Relaxed surfaces of BaLa3Al4O12 (Im-3m)

Miller indices refer to the conventional cell with roughly a = 7.6 Å. A slab's termination, or an adsorbate's site, needn't be the most stable one. Unless it was free, the lattice is the bulk crystal's, which may come from another functional.

A (310) slab (20 Al, 5 Ba, 15 La and 60 O atoms, net moment 0.8 μB), relaxed in r2SCAN with the first 36 atoms held:
100
Lattice="7.6354 0 0 -3.8177 12.0726 0 0 0 27.9202" pbc="T T F"
O 0 0.048 12.114
Al 1.909 0 12.137
Al 5.727 0 12.137
La 0 6.036 12.137
La 3.818 6.036 12.137
O 0 12.025 12.161
O -1.871 7.812 12.729
O 1.871 7.812 12.729
O 1.871 1.799 12.777
O 5.764 1.799 12.777
O 0 3.598 13.297
Al 1.909 3.622 13.345
Al 5.727 3.622 13.345
La 0 9.658 13.345
Ba 3.818 9.658 13.345
O 3.818 3.646 13.392
O 1.946 5.445 13.913
O 5.689 5.445 13.913
O -1.871 11.505 13.96
O 1.871 11.505 13.96
O 0 7.291 14.528
La 0 1.207 14.552
La 3.818 1.207 14.552
Al -1.909 7.244 14.552
Al 1.909 7.244 14.552
O 3.818 7.196 14.576
O 1.946 2.982 15.144
O 5.689 2.982 15.144
O -1.871 9.043 15.191
O 1.871 9.043 15.191
O 0 10.842 15.712
Ba 0 4.829 15.759
La 3.818 4.829 15.759
Al -1.909 10.865 15.759
Al 1.909 10.865 15.759
O 3.818 10.889 15.807
O 3.003 0.845 7.536
O 5.64 5.819 8.033
O -0.051 0.864 8.233
O 4.222 0.712 8.372
Ba 0.002 7.334 8.44
Al 1.628 1.39 8.616
Al 5.935 1.387 8.673
La 3.912 7.244 8.786
O 5.883 3.038 9.127
O -2.002 9.102 9.09
O 2 9.224 9.087
O 1.723 3.031 9.182
Al 5.781 4.804 9.609
O 3.721 4.949 9.681
O 0.048 5.001 9.766
Al 1.873 4.741 9.864
La 0.012 10.812 9.853
La 3.811 10.779 9.864
O 1.883 0.466 10.149
O 5.816 0.49 10.229
O 1.956 6.679 10.165
O -1.96 6.667 10.346
Ba 3.825 2.449 10.874
O 3.815 8.419 10.91
O 0.004 8.47 10.898
Al 1.894 8.459 10.92
Al -1.883 8.47 10.952
La -0.032 2.53 11.083
O 5.778 4.274 11.502
O -1.861 10.28 11.484
O 1.854 10.279 11.495
O 1.859 4.279 11.592
O 1.946 6.668 16.334
O 1.877 0.591 16.38
O 5.761 0.604 16.391
O -1.942 6.702 16.409
La -0.026 8.369 16.813
O -0.002 2.39 16.944
Al 5.724 2.405 16.909
La 3.868 8.369 16.941
Al 1.899 2.392 16.991
O 3.795 2.464 17
O 5.68 4.211 17.488
O 1.879 10.264 17.62
O -1.944 10.263 17.697
O 1.926 4.232 17.793
Al 1.9 6.113 18.038
La 0.038 0.072 18.051
O 3.775 5.911 18.181
Ba 3.815 0.081 18.292
O 0.055 5.954 18.271
Al -1.888 6.056 18.34
O -1.946 7.83 18.736
O 1.971 7.79 18.703
O 1.722 1.786 18.836
O 5.81 1.937 18.845
La -0.113 3.63 19.142
La 3.984 3.683 19.164
Al 1.751 9.415 19.181
Al -1.666 9.432 19.293
O 3.437 10.154 19.506
O 0.064 9.751 19.639
O 5.711 4.948 19.887
O -2.979 10.13 20.354

A (310) slab (20 Al, 5 Ba, 15 La and 60 O atoms, net moment 4.9 μB), relaxed in r2SCAN with the first 40 atoms held:
100
Lattice="7.6354 0 0 -3.8177 12.0726 0 0 0 28.4881" pbc="T T F"
La 0 2.415 12.114
Ba 3.818 2.415 12.114
O 3.818 8.427 12.066
Al -1.909 8.451 12.114
Al 1.909 8.451 12.114
O 0 8.475 12.161
O 1.871 4.261 12.729
O 5.764 4.261 12.729
O -1.871 10.274 12.681
O 1.871 10.274 12.681
O 0 0.048 13.297
Al 1.909 0 13.321
Al 5.727 0 13.321
La 0 6.036 13.321
La 3.818 6.036 13.321
O 0 12.025 13.345
O -1.871 7.812 13.913
O 1.871 7.812 13.913
O 1.871 1.799 13.96
O 5.764 1.799 13.96
O 0 3.598 14.48
Al 1.909 3.622 14.528
Al 5.727 3.622 14.528
La 0 9.658 14.528
Ba 3.818 9.658 14.528
O 3.818 3.646 14.576
O 1.946 5.445 15.096
O 5.689 5.445 15.096
O -1.871 11.505 15.144
O 1.871 11.505 15.144
La 0 1.207 15.735
La 3.818 1.207 15.735
Al -1.909 7.244 15.735
Al 1.909 7.244 15.735
O 0 7.291 15.712
O 3.818 7.196 15.759
O 1.946 2.982 16.327
O 5.689 2.982 16.327
O -1.871 9.043 16.375
O 1.871 9.043 16.375
O 1.883 2.362 8.049
O 5.752 2.362 8.049
La 0 3.701 8.689
La 3.818 3.713 8.691
O 2.003 5.457 9.037
O 5.633 5.457 9.037
O -1.921 11.591 9.481
O 1.921 11.591 9.481
Al 1.911 1.336 9.644
Al 5.724 1.336 9.644
Ba 0 7.348 9.613
O 3.818 1.42 9.685
O 0 1.481 9.8
La 3.818 7.255 9.918
O 1.898 3.121 10.326
O 5.738 3.121 10.326
O -2.041 8.955 10.262
O 2.041 8.955 10.262
O 0 4.859 10.884
Al 1.902 4.919 10.923
O 3.818 4.94 10.93
Al 5.734 4.919 10.923
La 3.818 10.798 10.874
La 0 10.875 10.923
O 1.892 0.593 11.463
O 5.744 0.593 11.463
O -1.929 6.637 11.566
O 1.929 6.637 11.566
Ba 0 4.811 16.917
La 3.818 4.83 16.85
Al -1.868 10.835 16.901
Al 1.868 10.835 16.901
O 0 10.889 16.999
O 3.818 10.887 17.035
O -1.979 6.676 17.529
O 1.979 6.676 17.529
O 1.855 0.62 17.724
O 5.781 0.62 17.724
La 3.818 8.314 18.029
Al 1.933 2.564 18.067
Al 5.703 2.564 18.067
La 0 8.287 18.084
O 3.818 2.311 18.192
O 0 2.271 18.372
O 2.006 4.237 18.763
O 5.629 4.237 18.763
O -1.95 10.283 18.862
O 1.95 10.283 18.862
La 3.818 11.962 19.092
Al -1.854 5.986 19.231
Al 1.854 5.986 19.231
O 0 6.113 19.315
O 3.818 5.923 19.43
Ba 0 12.046 19.388
O -2.045 7.715 19.883
O 2.045 7.715 19.883
Al -1.938 9.349 20.388
Al 1.938 9.349 20.388
O 0 9.642 20.694
O 3.818 9.862 20.741

A (211) slab (16 Al, 4 Ba, 12 La and 48 O atoms, net moment 3.5 μB), relaxed in r2SCAN with the first 25 atoms held:
80
Lattice="6.6124 0 0 0 10.7981 0 0 0 28.33" pbc="T T F"
O 2.204 1.376 12.545
O 2.204 9.422 12.545
O 2.248 4.023 12.606
O 2.248 6.775 12.606
O 4.452 0 13.34
Al 1.102 2.7 13.37
La 4.408 2.7 13.37
O 4.365 5.399 13.401
Al 1.102 8.099 13.37
La 4.408 8.099 13.37
O 6.569 1.376 14.134
O 6.569 9.422 14.134
O 0 4.023 14.196
O 0 6.775 14.196
Ba 2.204 0 14.929
Al 5.51 0 14.929
O 2.204 2.753 14.929
La 2.204 5.399 14.929
Al 5.51 5.399 14.929
O 2.204 8.045 14.929
O 4.452 1.376 15.724
O 4.408 4.023 15.662
O 4.408 6.775 15.662
O 4.452 9.422 15.724
O 0.043 5.399 16.457
O 1.967 0.057 7.568
O 2.242 5.509 7.682
Ba 4.345 10.669 8.417
La 4.231 5.582 8.67
Al 1.057 5.413 8.924
O 4.129 8.032 8.869
Al 0.965 0.005 8.969
O 4.16 3.031 8.958
O 6.569 1.343 9.423
O 0.131 3.99 9.393
O 6.594 6.746 9.352
O 0.015 9.422 9.433
O 2.218 0.016 10.227
Al 5.564 2.694 10.19
Al 5.501 8.101 10.179
O 2.281 5.449 10.267
La 2.173 2.699 10.4
La 2.212 8.122 10.379
O 4.386 4.032 10.963
O 4.413 1.378 11.065
O 4.389 6.776 11.073
O 4.423 9.459 11.07
Al 3.329 0.015 11.808
O 0.005 2.643 11.79
Al 3.301 5.433 11.85
Ba 6.589 5.415 11.844
O 0.007 8.163 11.782
La 6.507 10.786 11.891
La 0.047 2.704 16.402
La 0.046 8.095 16.402
Al 3.309 2.719 16.452
Al 3.309 8.079 16.452
O 6.557 0.001 16.576
O 2.164 1.412 17.306
O 2.193 4.032 17.295
O 2.193 6.764 17.294
O 2.163 9.385 17.306
La 4.412 10.797 17.9
O 4.431 2.6 17.973
O 4.429 8.198 17.975
Al 1.067 5.399 18.079
Ba 4.434 5.399 18.145
Al 1.087 -0.001 18.154
O 0.057 3.991 18.883
O 0.057 6.807 18.883
O 0.006 1.333 18.963
O 0.004 9.465 18.962
Al 5.577 2.687 19.363
Al 5.576 8.111 19.364
O 2.482 10.797 19.441
La 2.338 2.581 19.545
La 2.34 8.217 19.546
O 2.214 5.397 19.591
O 4.332 2.809 20.535
O 4.332 7.987 20.537

A (411) slab (24 Al, 6 Ba, 18 La and 72 O atoms, net moment 3.6 μB), relaxed in r2SCAN with the first 44 atoms held:
120
Lattice="10.7981 0 0 -5.399 11.4531 0 0 0 26.5981" pbc="T T F"
O -4.023 10.854 11.428
O 4.023 10.854 11.428
O -1.376 10.829 11.499
O 1.376 10.829 11.499
Al 0 0.636 11.905
Al 5.399 0.636 11.905
O 5.399 6.313 11.887
La -2.7 6.363 11.905
O 0 6.413 11.923
La 2.7 6.363 11.905
O 4.023 1.896 12.311
O 6.775 1.896 12.311
O 1.376 1.871 12.381
O 9.422 1.871 12.381
Al 2.7 3.181 12.805
Al 8.099 3.181 12.805
O -2.646 8.908 12.805
La 0 8.908 12.805
O 2.646 8.908 12.805
Ba 5.399 8.908 12.805
O 4.023 4.492 13.228
O 6.775 4.492 13.228
O -1.376 4.467 13.299
O 1.376 4.467 13.299
La 2.7 0 13.705
La 8.099 0 13.705
O 0 0.05 13.722
Al 0 5.727 13.705
Al 5.399 5.727 13.705
O 0 11.403 13.687
O -1.376 6.987 14.11
O 1.376 6.987 14.11
O 4.023 6.961 14.181
O 6.775 6.961 14.181
La 0 2.545 14.604
O 2.646 2.545 14.604
Ba 5.399 2.545 14.604
O 8.152 2.545 14.604
Al -2.7 8.272 14.604
Al 2.7 8.272 14.604
O -1.376 9.582 15.028
O 1.376 9.582 15.028
O -4.023 9.557 15.099
O 4.023 9.557 15.099
O -0.002 0.576 7.678
O 0.038 7.744 8.302
O 5.422 7.933 8.362
Al 0 2.091 8.519
O 3.914 3.228 8.599
O 6.887 3.225 8.603
La -2.782 7.672 8.589
La 2.754 7.67 8.589
Al 5.399 2.503 8.65
O -1.431 3.061 8.811
O 1.433 3.059 8.811
Ba -0.003 10.136 9.145
O -2.789 10.092 9.156
O 2.783 10.092 9.156
La 5.396 10.243 9.154
Al 2.66 4.357 9.316
Al 8.14 4.36 9.315
O -1.47 5.78 9.547
O 3.991 5.74 9.591
O 6.804 5.736 9.598
O 1.469 5.773 9.561
O 5.397 1.269 9.868
Al -0.001 6.947 10.016
Al 5.397 6.983 10.01
O -0.001 1.233 10.145
La 8.178 1.264 10.249
La 2.62 1.261 10.25
O -1.366 8.234 10.542
O 1.37 8.233 10.553
O 3.985 8.18 10.566
O 6.817 8.177 10.576
O 2.802 3.797 11.029
O 8 3.8 11.029
Ba 0.001 3.886 11.025
Al -2.709 9.551 11.025
Al 2.709 9.553 11.024
La 5.399 4 11.19
O 0 5.02 15.432
La 2.678 4.975 15.409
La 8.123 4.964 15.412
O 5.383 5.126 15.463
Al 0.003 10.817 15.46
Al 5.394 10.82 15.519
O 1.358 0.625 15.943
O 4.025 0.635 15.894
O 6.77 0.629 15.903
O 9.44 0.627 15.949
La 5.405 7.654 16.309
O 2.791 7.592 16.428
Al 2.684 1.918 16.502
Al 8.111 1.904 16.512
Ba 0.02 7.716 16.528
O -2.762 7.738 16.612
O -1.291 3.138 16.89
O 1.28 3.132 16.88
O 4.099 3.167 16.968
O 6.686 3.152 16.978
Al 0.004 4.497 17.15
Al 5.389 4.531 17.167
La -2.714 10.289 17.156
La 2.713 10.28 17.202
O 5.402 10.087 17.318
O -0.013 10.373 17.347
O -1.312 5.63 17.713
O 1.332 5.608 17.723
O 6.661 5.731 17.681
O 4.153 5.743 17.754
La 5.388 1.217 17.951
Al -2.701 6.585 17.982
Al 2.699 6.61 17.974
O 2.851 0.977 18.149
O 7.956 0.944 18.161
Ba 0.008 1.208 18.306
O 2.516 8.213 18.678
O -2.6 8.863 19.389
O -2.636 7.549 19.556

A (100) slab (12 Al, 3 Ba, 9 La and 36 O atoms, net moment 2.9 μB), relaxed in r2SCAN with the first 20 atoms held:
60
Lattice="7.6354 0 0 0 7.6354 0 0 0 25.3819" pbc="T T F"
O 3.818 1.871 11.718
O 1.871 3.818 11.718
O 5.764 3.818 11.718
O 3.818 5.764 11.718
O 1.946 0 11.793
O 5.689 0 11.793
O 0 1.946 11.793
Al 1.909 1.909 11.755
Al 5.727 1.909 11.755
O 0 5.689 11.793
Al 1.909 5.727 11.755
Al 5.727 5.727 11.755
La 0 0 13.664
La 3.818 0 13.664
O 1.871 1.871 13.664
O 5.764 1.871 13.664
La 0 3.818 13.664
Ba 3.818 3.818 13.664
O 1.871 5.764 13.664
O 5.764 5.764 13.664
O 1.979 0 7.889
O 5.657 0 7.889
O 3.818 1.927 7.899
O 0 1.979 7.889
O 1.927 3.818 7.899
O 5.709 3.818 7.899
O 0 5.657 7.889
O 3.818 5.709 7.899
Al 1.913 1.913 8.014
Al 5.722 1.913 8.014
Al 1.913 5.722 8.014
Al 5.722 5.722 8.014
Ba 0 0 9.83
O 1.956 1.956 9.846
O 5.68 1.956 9.846
O 1.956 5.68 9.846
O 5.68 5.68 9.846
La 3.818 0 9.86
La 0 3.818 9.86
La 3.818 3.818 9.867
Al 1.902 1.902 15.576
O 3.818 1.858 15.623
Al 5.734 1.902 15.576
O 1.858 3.818 15.623
O 5.777 3.818 15.623
Al 1.902 5.734 15.576
Al 5.734 5.734 15.576
O 3.818 5.777 15.623
O 1.94 0 15.652
O 5.695 0 15.652
O 0 1.94 15.652
O 0 5.695 15.652
La 3.818 0 17.269
La 0 3.818 17.269
La 3.818 3.818 17.294
Ba 0 0 17.6
O 2.008 2.008 17.589
O 5.627 2.008 17.589
O 2.008 5.627 17.589
O 5.627 5.627 17.589
